Relaxed structures from a DFT study of N on O's site in amorphous In-Ga-Zn oxide (In:Ga:Zn = 2:2:1)

They can include metastable forms and reference structures, such as a clean host or a free molecule. Learned potentials proposed many of the starting structures, and made any amorphous part.

A periodic cell (Ga28In28NO97Zn14, charge +1), relaxed in r2SCAN:
168
Lattice="12.8972 0 0 0 12.8972 0 0 0 12.8972" pbc="T T T"
O 9.464 2.365 0.149
O 10.307 4.999 0.083
O 9.248 7.891 0.274
Ga 8.027 3.573 0.367
Zn 0.989 12.491 0.373
O 7.15 10.16 0.562
O 1.869 1.216 0.698
Ga 11.216 3.472 0.712
Ga 10.642 6.729 0.715
In 5.443 1.33 0.782
O 11.864 10.83 0.885
O 4.807 12.085 0.917
O 12.862 4.589 1.122
O 12.219 7.65 1.079
Ga 4.285 4.468 1.176
Ga 10.125 11.446 1.154
Ga 8.294 8.951 1.431
O 1.95 8.677 1.453
In 3.237 10.674 1.459
O 7.191 0.632 1.584
O 5.875 5.383 1.637
O 2.829 5.511 1.635
O 4.173 2.738 1.689
Zn 6.692 11.706 1.707
Zn 0.106 9.525 1.79
O 4.611 9.168 2.016
O 1.371 11.304 2.03
O 10.088 0.066 2.22
O 8.169 3.725 2.203
O 9.51 10.098 2.22
In 8.79 1.706 2.343
Ga 1.292 4.755 2.349
Zn 2.55 1.816 2.406
O 10.854 3.009 2.485
O 10.527 6.248 2.601
In 3.13 7.446 2.709
Ga 12.154 7.061 2.858
O 7.346 8.389 2.89
O 1.383 3.177 3.217
Zn 9.636 4.648 3.238
O 12.791 0.56 3.303
Ga 5.925 9.474 3.339
Ga 6.178 5.588 3.418
O 0.819 6.206 3.411
O 12.256 8.838 3.508
O 6.478 11.227 3.567
Ga 1.292 12.313 3.591
O 2.902 0.29 3.697
Ga 11.109 12.879 3.748
O 4.564 6.461 3.849
Zn 10.403 9.643 3.879
In 12.388 2.609 3.997
O 7.547 1.356 4.248
O 2.57 8.588 4.344
O 5.932 4.081 4.471
O 7.523 6.205 4.453
O 10.549 11.424 4.643
O 10.784 1.42 4.888
Zn 7.535 12.23 4.926
Ga 6.076 2.345 4.955
O 11.695 4.508 4.962
O 0.866 11.224 4.965
O 9.048 4.078 5.136
O 9.913 8.23 5.054
O 5.739 8.864 5.085
In 0.655 9.127 5.127
In 7.853 8.163 5.15
In 0.649 5.278 5.409
O 2.525 4.572 5.531
In 3.975 12.778 5.5
O 4.382 1.95 5.638
O 4.17 10.746 5.733
In 8.971 2.019 5.752
In 4.008 5.883 5.776
Ga 3.533 9.064 5.835
O 0.543 2.65 5.907
Zn 2.476 2.67 6.008
In 7.255 4.954 6.135
N 0.14 7.233 6.078
O 7.897 10.226 6.117
Ga 5.985 10.446 6.246
Ga 10.443 4.529 6.3
O 6.025 12.405 6.298
O 8.721 0.097 6.528
O 6.936 2.56 6.662
In 11.107 7.905 6.713
In 10.51 11.805 6.671
O 11.943 10.019 6.803
O 3.917 7.623 6.914
O 1.917 9.566 6.891
O 2.501 0.013 7.015
In 0.901 11.545 7.035
Zn 12.109 1.927 7.076
O 5.363 5.088 7.094
O 1.163 6.732 7.115
O 7.47 7.157 7.087
O 10.248 2.917 7.34
O 10.44 5.985 7.37
O 12.165 0.022 7.481
In 5.127 3.168 7.848
Zn 5.67 7.59 7.793
O 5.948 9.605 7.932
In 7.161 0.379 7.974
O 3.005 2.777 8.012
O 8.184 4.756 8.016
Ga 1.652 8.21 8.114
Ga 8.842 6.578 8.263
O 9.731 8.367 8.296
In 8.227 9.96 8.295
O 9.934 11.181 8.535
In 3.311 0.62 8.811
O 5.328 1.188 8.752
Ga 8.978 3.305 8.753
O 12.812 8.2 8.917
In 11.543 9.91 8.939
O 12.602 2.394 8.954
O 0.52 11.186 9.131
O 7.145 11.598 9.243
In 1.523 3.322 9.324
O 8.009 1.888 9.367
Zn 5.315 10.697 9.37
O 2.711 8.757 9.503
O 5.511 7.518 9.743
In 12.651 0.275 9.755
O 3.165 5.881 9.8
O 3.695 11.707 9.848
O 5.307 3.653 9.894
O 1.766 1.161 10.113
O 0.046 4.689 10.133
O 8.387 6.569 10.095
O 9.964 4.005 10.185
In 12.633 6.779 10.347
O 10.836 1.217 10.358
Ga 11.533 3.018 10.392
Ga 3.768 7.503 10.379
O 8.058 9.287 10.49
In 2.005 10.528 10.494
In 6.208 1.924 10.681
Ga 4.016 4.596 10.732
Ga 7.058 7.737 10.651
O 10.996 9.816 10.912
O 2.511 3.551 11.298
Ga 9.47 5.464 11.273
O 10.796 6.832 11.253
Zn 9.713 8.494 11.32
O 5.466 10.554 11.407
In 7.559 11.132 11.485
O 7.256 0.318 11.56
In 9.265 0.849 11.585
O 0.057 12.149 11.612
O 4.452 0.967 11.719
O 0.757 9.343 11.746
Ga 4.345 11.994 11.849
Zn 2.54 1.615 11.891
O 1.15 6.558 11.86
Ga 12.207 10.514 12.015
O 12.229 2.947 12.108
O 3.606 8.209 12.095
In 0.832 4.517 12.167
O 7.848 5.072 12.211
O 4.66 5.146 12.355
O 6.498 7.607 12.402
O 2.702 11.279 12.377
O 9.44 11.792 12.394
O 6.463 2.833 12.62
Ga 1.8 8.071 12.617
Ga 6.315 5.866 12.797
Zn 5.34 9.112 12.861

A periodic cell (Ga28In28NO97Zn14, charge +1), relaxed in HSE06:
168
Lattice="12.8972 0 0 0 12.8972 0 0 0 12.8972" pbc="T T T"
O 10.335 5.008 0.067
O 9.498 2.35 0.156
O 9.244 7.884 0.268
Ga 8.06 3.547 0.351
Zn 0.972 12.502 0.405
O 7.154 10.158 0.555
O 1.888 1.21 0.7
Ga 11.257 3.492 0.715
Ga 10.616 6.721 0.738
In 5.442 1.352 0.766
O 11.877 10.852 0.888
O 4.798 12.098 0.921
O 0.011 4.597 1.079
O 12.181 7.665 1.072
Ga 4.285 4.488 1.195
Ga 10.133 11.437 1.163
O 1.952 8.663 1.447
Ga 8.293 8.951 1.424
In 3.243 10.69 1.457
O 7.167 0.637 1.568
O 4.182 2.749 1.672
O 5.876 5.394 1.656
O 2.84 5.537 1.656
Zn 6.67 11.709 1.697
Zn 0.12 9.538 1.788
O 4.6 9.185 2.033
O 1.391 11.298 2.052
O 10.053 0.055 2.23
O 8.204 3.685 2.185
O 9.523 10.081 2.209
In 8.76 1.678 2.344
Ga 1.296 4.769 2.334
Zn 2.56 1.825 2.409
O 10.927 3.046 2.489
O 10.535 6.236 2.616
In 3.141 7.479 2.719
Ga 12.139 7.098 2.842
O 7.347 8.375 2.869
O 1.403 3.205 3.216
Zn 9.669 4.599 3.224
O 12.767 0.536 3.251
Ga 5.947 9.473 3.334
Ga 6.144 5.599 3.44
O 0.783 6.214 3.388
O 12.256 8.857 3.507
O 6.514 11.214 3.555
Ga 1.28 12.326 3.602
O 2.888 0.294 3.713
Ga 11.093 12.888 3.745
O 4.513 6.43 3.872
Zn 10.393 9.661 3.888
In 12.434 2.575 4.013
O 7.545 1.357 4.247
O 5.944 4.061 4.442
O 2.527 8.566 4.367
O 7.484 6.205 4.478
O 10.558 11.437 4.659
O 10.754 1.434 4.849
Zn 7.526 12.242 4.925
Ga 6.068 2.339 4.953
O 0.849 11.252 4.986
O 9.084 4.089 5.137
O 11.805 4.409 5.115
O 9.896 8.242 5.056
O 5.784 8.856 5.071
In 0.63 9.173 5.135
In 7.848 8.149 5.162
In 0.638 5.425 5.379
In 3.963 12.766 5.506
O 4.381 1.933 5.628
O 2.437 4.601 5.646
O 4.188 10.725 5.63
In 8.968 2.029 5.744
O 0.589 2.302 5.837
In 3.976 5.867 5.801
Ga 3.493 9.078 5.844
Zn 2.454 2.664 6.004
In 7.246 4.932 6.126
N 0.116 7.315 6.11
O 7.899 10.224 6.131
Ga 5.986 10.439 6.218
Ga 10.45 4.522 6.335
O 6.014 12.393 6.292
O 8.716 0.113 6.528
O 6.936 2.573 6.641
In 11.07 7.936 6.72
In 10.491 11.807 6.68
O 11.927 10.03 6.823
O 3.926 7.629 6.881
O 1.911 9.606 6.899
In 0.884 11.577 7.05
Zn 12.113 1.9 7.082
O 5.346 5.033 7.057
O 1.119 6.825 7.12
O 7.455 7.152 7.09
O 2.551 12.829 7.059
O 10.247 2.902 7.344
O 10.437 6.006 7.362
O 12.136 12.89 7.529
In 5.121 3.141 7.847
Zn 5.666 7.634 7.781
O 5.921 9.634 7.91
In 7.16 0.359 7.967
O 3.002 2.753 8.018
O 8.207 4.75 7.979
Ga 1.601 8.283 8.139
Ga 8.829 6.578 8.254
O 9.701 8.369 8.293
In 8.214 9.96 8.288
O 9.915 11.168 8.526
O 5.331 1.171 8.743
Ga 8.97 3.297 8.74
In 3.321 0.61 8.825
In 11.535 9.942 8.95
O 12.604 2.386 8.962
O 12.789 8.234 8.955
O 0.525 11.193 9.151
O 7.146 11.588 9.234
O 7.98 1.893 9.317
In 1.529 3.292 9.329
Zn 5.318 10.704 9.377
O 2.695 8.77 9.514
O 5.508 7.576 9.733
In 12.657 0.277 9.774
O 3.202 5.883 9.828
O 5.298 3.619 9.889
O 3.697 11.711 9.872
O 1.774 1.157 10.113
O 0.073 4.696 10.097
O 8.354 6.538 10.08
O 9.956 3.99 10.178
In 12.611 6.762 10.318
O 10.842 1.205 10.377
Ga 11.522 3.003 10.388
Ga 3.772 7.517 10.371
O 8.057 9.281 10.494
In 2.011 10.542 10.509
Ga 7.058 7.731 10.645
In 6.235 1.907 10.665
Ga 4.037 4.585 10.741
O 11.004 9.835 10.919
O 10.774 6.826 11.187
O 2.51 3.556 11.287
Ga 9.469 5.461 11.258
Zn 9.727 8.499 11.316
O 5.479 10.569 11.416
O 7.309 0.309 11.519
In 7.567 11.127 11.479
In 9.304 0.823 11.628
O 0.049 12.171 11.628
O 4.476 0.966 11.719
O 1.119 6.584 11.837
O 0.774 9.381 11.772
Zn 2.554 1.621 11.894
Ga 4.349 11.996 11.857
Ga 12.214 10.531 12.018
O 12.238 2.975 12.088
In 0.84 4.542 12.124
O 3.604 8.21 12.088
O 7.872 5.071 12.24
O 4.69 5.111 12.367
O 6.487 7.584 12.387
O 2.714 11.28 12.385
O 9.44 11.776 12.411
O 6.508 2.806 12.592
Ga 1.802 8.078 12.604
Ga 6.333 5.852 12.816
Zn 5.35 9.105 12.848

A periodic cell (Ga28In28NO97Zn14, net moment 1 μB), relaxed in r2SCAN:
168
Lattice="12.8972 0 0 0 12.8972 0 0 0 12.8972" pbc="T T T"
O 9.479 2.324 0.119
O 10.23 4.961 0.155
Ga 8.057 3.547 0.331
O 9.208 7.912 0.36
Zn 0.921 12.46 0.357
O 7.13 10.188 0.541
O 1.972 1.06 0.726
Ga 11.276 3.499 0.714
Ga 10.621 6.721 0.725
In 5.388 1.336 0.754
O 11.797 10.709 0.844
O 4.758 12.091 0.877
O 12.875 4.666 1.116
O 12.21 7.633 1.081
Ga 10.111 11.46 1.074
Ga 4.272 4.495 1.197
O 1.96 8.708 1.445
Ga 8.243 8.991 1.466
In 3.208 10.729 1.463
O 7.124 0.631 1.589
O 5.899 5.372 1.633
O 4.171 2.76 1.697
O 2.826 5.535 1.682
Zn 6.631 11.71 1.701
Zn 0.106 9.507 1.755
O 4.577 9.195 1.987
O 10.088 0.073 2.15
O 1.325 11.287 2.056
O 8.176 3.692 2.18
O 9.405 10.213 2.214
In 8.756 1.672 2.313
Zn 2.566 1.802 2.403
Ga 1.27 4.785 2.398
O 10.914 3.045 2.492
O 10.543 6.24 2.639
In 3.096 7.458 2.74
Ga 12.151 7.095 2.877
O 7.269 8.411 2.896
O 1.374 3.147 3.127
O 12.772 0.54 3.211
Zn 9.663 4.601 3.184
Ga 5.849 9.503 3.335
Ga 6.19 5.58 3.409
O 0.828 6.261 3.445
O 12.197 8.915 3.452
O 6.397 11.251 3.566
Ga 1.287 12.356 3.597
Ga 11.092 0.001 3.692
O 2.943 0.245 3.692
O 4.583 6.475 3.829
Zn 10.356 9.736 3.826
In 12.454 2.585 4.044
O 7.548 1.353 4.259
O 2.535 8.675 4.315
O 5.91 4.084 4.496
O 7.523 6.192 4.453
O 10.572 11.474 4.664
O 10.753 1.431 4.808
O 9.775 8.331 4.949
Zn 7.511 12.194 4.947
Ga 6.072 2.328 4.972
O 0.952 11.32 5.048
O 9.139 4.088 5.128
In 7.749 8.174 5.133
O 5.662 8.9 5.084
In 0.603 9.279 5.07
O 11.968 4.395 5.22
O 2.489 4.529 5.377
In 0.739 5.556 5.617
In 3.929 12.754 5.557
O 4.388 1.935 5.67
In 9.005 2.026 5.748
In 4.066 5.731 5.705
O 0.675 2.137 5.787
N 12.76 7.437 5.782
Ga 3.458 9.005 5.878
Zn 2.476 2.665 6.033
O 4.069 10.71 5.961
In 7.313 4.936 6.144
O 7.821 10.252 6.111
Ga 10.527 4.509 6.323
Ga 5.913 10.43 6.302
O 5.99 12.393 6.293
O 8.725 0.104 6.535
In 10.935 7.992 6.6
O 6.955 2.55 6.67
In 10.563 11.908 6.71
O 3.897 7.498 6.831
O 11.922 10.11 6.781
O 1.812 9.333 6.921
O 5.406 5.075 7.104
O 7.446 7.124 7.067
In 0.932 11.528 7.133
O 2.522 12.889 7.121
Zn 12.345 1.994 7.218
O 10.384 6.041 7.273
O 10.308 2.905 7.356
O 12.216 0.063 7.626
O 1.425 6.027 7.628
Zn 5.626 7.515 7.766
In 7.136 0.424 7.938
In 5.114 3.179 7.881
O 8.208 4.733 8.044
Ga 1.54 7.849 8.043
O 5.952 9.541 7.975
O 2.979 2.932 8.071
O 9.669 8.399 8.243
Ga 8.831 6.569 8.251
In 8.214 10.003 8.279
O 9.948 11.19 8.553
O 5.298 1.2 8.758
Ga 9.063 3.296 8.771
O 12.702 8.055 8.803
In 3.23 0.757 8.895
O 0.022 2.802 8.893
In 1.572 4.352 8.929
In 11.538 9.86 8.887
O 0.5 11.089 9.191
O 7.127 11.635 9.203
Zn 5.32 10.733 9.343
O 8.075 1.875 9.365
O 2.587 8.5 9.458
O 5.474 7.373 9.719
In 12.693 0.262 9.819
O 3.181 5.658 9.835
O 3.683 11.671 9.799
O 5.401 3.639 9.93
O 8.431 6.614 10.097
O 10.97 1.392 10.214
O 10.043 4.051 10.176
O 1.736 0.845 10.269
Ga 11.748 3.215 10.308
O 12.873 4.98 10.267
Ga 3.729 7.354 10.352
In 2.08 10.375 10.387
O 8.007 9.299 10.483
In 12.611 7.111 10.625
Ga 7.018 7.723 10.605
In 6.259 1.885 10.683
Ga 4.048 4.399 10.837
O 11.067 9.581 10.87
Ga 9.485 5.449 11.289
O 2.528 3.505 11.419
Zn 9.6 8.495 11.392
O 5.473 10.595 11.388
O 7.379 0.351 11.54
In 9.402 0.891 11.453
O 10.751 6.854 11.454
In 7.558 11.175 11.466
O 4.455 0.951 11.675
O 0.729 9.243 11.659
O 12.73 12.168 11.702
Ga 4.265 11.983 11.794
Zn 2.453 1.615 11.892
O 1.292 6.596 11.899
O 3.662 8.233 12.005
Ga 12.175 10.456 11.97
O 12.276 2.996 12.095
In 0.891 4.557 12.172
O 7.833 5.045 12.164
O 2.655 11.173 12.323
O 9.518 11.787 12.269
O 4.652 5.179 12.377
O 6.497 7.603 12.371
O 6.459 2.826 12.619
Ga 1.906 8.119 12.623
Ga 6.33 5.863 12.79
Zn 5.354 9.14 12.822

A periodic cell (Ga28In28NO97Zn14, net moment 1 μB), relaxed in HSE06:
168
Lattice="12.8972 0 0 0 12.8972 0 0 0 12.8972" pbc="T T T"
O 9.485 2.309 0.107
O 10.261 4.979 0.129
Ga 8.068 3.519 0.306
O 9.199 7.918 0.34
O 7.14 10.201 0.537
Zn 0.665 12.51 0.57
In 5.36 1.355 0.726
Ga 11.32 3.539 0.708
Ga 10.597 6.732 0.726
O 1.909 0.996 0.756
O 11.88 10.834 0.857
O 4.734 12.102 0.88
O 0.02 4.681 1.079
O 12.168 7.668 1.087
Ga 10.133 11.479 1.076
Ga 4.254 4.507 1.187
O 1.966 8.694 1.445
In 3.188 10.746 1.434
Ga 8.256 9.007 1.454
O 7.07 0.641 1.571
O 5.895 5.359 1.64
O 4.148 2.764 1.664
O 2.84 5.567 1.717
Zn 6.585 11.717 1.692
Zn 0.106 9.505 1.765
O 4.565 9.22 2.006
O 1.344 11.256 2.126
O 10.053 0.076 2.176
O 8.206 3.655 2.152
O 9.475 10.186 2.174
In 8.694 1.639 2.3
Zn 2.549 1.799 2.393
Ga 1.27 4.809 2.393
O 10.985 3.084 2.481
O 10.52 6.244 2.627
In 3.156 7.5 2.731
Ga 12.119 7.106 2.871
O 7.289 8.429 2.882
O 1.377 3.169 3.116
O 12.765 0.506 3.172
Zn 9.685 4.568 3.167
Ga 5.871 9.512 3.329
Ga 6.175 5.559 3.417
O 0.747 6.229 3.462
O 12.198 8.917 3.463
O 6.431 11.247 3.557
Ga 1.286 12.351 3.645
Ga 11.082 0.02 3.703
O 2.922 0.26 3.733
O 4.577 6.455 3.842
Zn 10.36 9.758 3.841
In 12.475 2.587 4.034
O 7.564 1.339 4.26
O 2.512 8.604 4.35
O 5.958 4.044 4.471
O 7.498 6.19 4.458
O 10.581 11.495 4.685
O 10.77 1.458 4.799
Ga 6.084 2.306 4.982
O 9.76 8.352 4.955
Zn 7.526 12.184 4.96
O 9.147 4.088 5.124
In 7.745 8.161 5.125
O 5.697 8.899 5.069
In 0.599 9.268 5.076
O 0.935 11.302 5.079
O 12.003 4.343 5.306
O 2.465 4.566 5.409
In 0.714 5.589 5.609
In 3.925 12.751 5.573
O 4.395 1.921 5.661
O 0.712 2.05 5.734
In 9.017 2.027 5.742
In 4.044 5.756 5.72
N 12.725 7.456 5.804
Ga 3.437 9.009 5.891
O 4.081 10.698 5.892
Zn 2.483 2.683 5.994
In 7.305 4.924 6.127
O 7.824 10.259 6.117
Ga 10.519 4.503 6.338
Ga 5.918 10.426 6.283
O 5.986 12.387 6.288
O 8.742 0.115 6.54
In 10.9 8.009 6.603
O 6.959 2.523 6.67
In 10.569 11.909 6.73
O 3.923 7.513 6.827
O 11.915 10.109 6.814
O 1.807 9.333 6.934
O 5.392 5.024 7.055
O 7.436 7.126 7.058
O 2.54 12.833 7.147
Zn 12.399 1.975 7.189
In 0.923 11.518 7.154
O 10.361 6.053 7.255
O 10.275 2.904 7.353
O 12.226 0.053 7.644
O 1.423 6.064 7.617
Zn 5.638 7.562 7.769
In 7.139 0.434 7.922
In 5.1 3.165 7.88
O 8.196 4.737 8.02
O 5.948 9.568 7.964
O 2.968 2.939 8.055
Ga 1.517 7.869 8.067
Ga 8.812 6.569 8.239
O 9.651 8.404 8.243
In 8.213 10.018 8.268
O 9.951 11.18 8.551
O 5.288 1.189 8.745
O 0.002 2.87 8.831
Ga 9.046 3.304 8.758
O 12.698 8.066 8.846
In 3.228 0.749 8.896
In 1.565 4.376 8.863
In 11.532 9.859 8.909
O 0.507 11.082 9.212
O 7.141 11.648 9.181
O 8.052 1.891 9.343
Zn 5.336 10.767 9.338
O 2.587 8.48 9.474
O 5.47 7.376 9.717
In 12.699 0.245 9.835
O 3.678 11.673 9.8
O 5.367 3.599 9.928
O 3.156 5.613 9.878
O 8.414 6.6 10.084
O 1.718 0.912 10.231
O 10.992 1.39 10.216
O 10.046 4.057 10.155
Ga 11.754 3.22 10.282
O 0.017 4.978 10.255
Ga 3.729 7.318 10.355
In 2.096 10.358 10.388
O 8.002 9.299 10.479
In 12.612 7.077 10.63
Ga 7.018 7.719 10.602
In 6.263 1.863 10.666
Ga 4.04 4.355 10.872
O 11.059 9.649 10.895
Ga 9.49 5.452 11.275
O 10.743 6.868 11.415
Zn 9.614 8.513 11.378
O 5.505 10.606 11.379
O 7.416 0.344 11.496
In 9.426 0.892 11.453
In 7.577 11.177 11.463
O 2.588 3.472 11.594
O 4.454 0.929 11.671
O 0.735 9.257 11.672
O 12.752 12.202 11.717
Ga 4.276 11.966 11.79
Zn 2.404 1.551 11.923
O 1.266 6.606 11.916
O 3.669 8.187 12.008
Ga 12.215 10.486 11.968
O 12.281 3.02 12.071
In 0.922 4.552 12.145
O 7.853 5.044 12.182
O 2.723 11.081 12.297
O 9.524 11.806 12.286
O 4.677 5.177 12.377
O 6.499 7.591 12.364
O 6.472 2.804 12.588
Ga 1.914 8.124 12.619
Ga 6.346 5.856 12.805
Zn 5.358 9.135 12.794

A periodic cell (Ga28In28NO97Zn14, charge -1), relaxed in r2SCAN:
168
Lattice="12.8972 0 0 0 12.8972 0 0 0 12.8972" pbc="T T T"
O 9.497 2.355 0.098
O 10.289 5.018 0.223
Ga 8.058 3.542 0.348
O 9.301 7.899 0.445
Zn 0.93 12.449 0.384
O 7.173 10.195 0.516
O 1.958 1.074 0.73
Ga 11.29 3.493 0.713
In 5.421 1.315 0.753
O 11.794 10.691 0.801
O 4.784 12.1 0.874
Ga 10.689 6.702 0.977
Ga 10.134 11.484 1.045
Ga 4.293 4.458 1.135
O 12.888 4.592 1.116
O 12.245 7.578 1.403
O 1.991 8.718 1.437
Ga 8.268 9.002 1.472
In 3.215 10.716 1.479
O 7.168 0.628 1.585
O 5.904 5.349 1.635
O 2.818 5.454 1.566
O 4.207 2.734 1.693
Zn 0.081 9.451 1.73
Zn 6.676 11.701 1.704
O 4.632 9.252 1.928
O 1.343 11.309 2.045
O 10.138 0.096 2.125
O 8.187 3.674 2.195
O 9.359 10.296 2.199
In 8.788 1.668 2.332
Zn 2.595 1.783 2.404
Ga 1.281 4.744 2.378
O 10.925 3.024 2.497
O 10.556 6.216 2.83
In 2.884 7.332 2.792
O 7.266 8.416 2.88
O 12.761 0.506 3.224
O 1.413 3.124 3.154
Zn 9.668 4.566 3.217
Ga 12.083 7.216 3.343
Ga 5.847 9.518 3.31
Ga 6.118 5.569 3.421
O 1.02 6.25 3.401
O 12.136 9.252 3.437
O 6.424 11.258 3.569
Ga 1.289 12.337 3.61
Ga 11.074 0.011 3.711
O 2.954 0.228 3.698
O 4.488 6.43 3.817
Zn 10.3 9.839 3.828
In 12.489 2.558 4.053
O 7.567 1.349 4.279
O 2.507 8.718 4.292
O 5.897 4.063 4.503
O 7.436 6.202 4.474
O 10.364 11.577 4.702
O 10.752 1.462 4.813
O 9.7 8.415 4.922
Ga 6.08 2.312 4.981
Zn 7.564 12.157 4.974
In 7.707 8.181 5.127
O 5.641 8.921 5.065
In 0.532 9.268 5.084
O 0.976 11.321 5.074
O 9.151 4.106 5.16
O 12.06 4.28 5.347
N 12.489 7.36 5.28
O 2.437 4.521 5.495
In 0.721 5.661 5.604
In 3.923 12.75 5.57
O 4.393 1.934 5.691
In 4.036 5.716 5.723
O 0.72 1.954 5.75
In 9.008 2.035 5.776
Ga 3.436 9.005 5.847
Zn 2.455 2.641 6.031
O 4.049 10.707 6.008
O 7.796 10.276 6.13
In 7.311 4.94 6.158
Ga 10.562 4.493 6.349
Ga 5.894 10.436 6.314
O 5.987 12.398 6.293
In 10.932 7.952 6.502
O 8.723 0.136 6.598
O 6.952 2.563 6.682
In 10.554 11.923 6.744
O 3.903 7.509 6.818
O 11.911 10.102 6.758
O 1.773 9.3 6.889
O 5.399 5.084 7.111
O 7.46 7.134 7.082
In 0.935 11.537 7.134
Zn 12.381 1.988 7.184
O 2.541 12.876 7.154
O 10.41 6.031 7.29
O 10.292 2.902 7.386
O 12.215 0.062 7.64
O 1.401 6.08 7.612
Zn 5.631 7.509 7.764
In 5.106 3.172 7.863
In 7.13 0.421 7.957
O 5.953 9.535 7.985
O 2.979 2.93 8.084
O 8.207 4.746 8.061
Ga 1.558 7.873 8.062
O 9.7 8.399 8.194
Ga 8.857 6.575 8.264
In 8.219 9.988 8.279
O 9.947 11.18 8.568
O 5.305 1.2 8.765
O 0.014 2.852 8.832
Ga 9.068 3.322 8.803
O 12.721 8.055 8.802
In 3.236 0.761 8.918
In 1.572 4.381 8.867
In 11.515 9.812 8.859
O 0.502 11.074 9.183
O 7.133 11.625 9.212
O 8.09 1.89 9.406
Zn 5.322 10.724 9.355
O 2.623 8.524 9.453
O 5.507 7.364 9.723
In 12.691 0.245 9.819
O 3.174 5.672 9.833
O 3.69 11.678 9.811
O 5.402 3.642 9.91
O 8.459 6.61 10.112
O 10.986 1.401 10.199
O 10.064 4.074 10.205
O 1.719 0.894 10.261
Ga 11.769 3.225 10.285
O 0.031 4.975 10.263
Ga 3.76 7.363 10.343
In 2.083 10.389 10.398
O 8.055 9.292 10.495
In 12.641 7.094 10.613
Ga 7.054 7.724 10.611
In 6.252 1.896 10.687
Ga 4.061 4.413 10.825
O 11.057 9.611 10.856
In 9.387 0.929 11.422
Ga 9.547 5.481 11.352
O 10.796 6.875 11.427
O 5.492 10.588 11.388
O 7.365 0.356 11.544
O 2.593 3.512 11.503
Zn 9.649 8.484 11.466
In 7.583 11.178 11.457
O 4.457 0.948 11.669
O 0.741 9.229 11.656
O 12.785 12.162 11.692
Ga 4.288 11.977 11.811
Zn 2.462 1.611 11.902
O 1.27 6.601 11.946
Ga 12.194 10.461 11.939
O 3.69 8.224 11.993
O 12.28 3.005 12.07
In 0.922 4.547 12.182
O 7.882 5.059 12.204
O 9.536 11.832 12.242
O 4.716 5.194 12.342
O 2.677 11.166 12.329
O 6.548 7.62 12.385
O 6.463 2.832 12.622
Ga 1.945 8.12 12.622
Ga 6.37 5.883 12.813
Zn 5.38 9.146 12.85
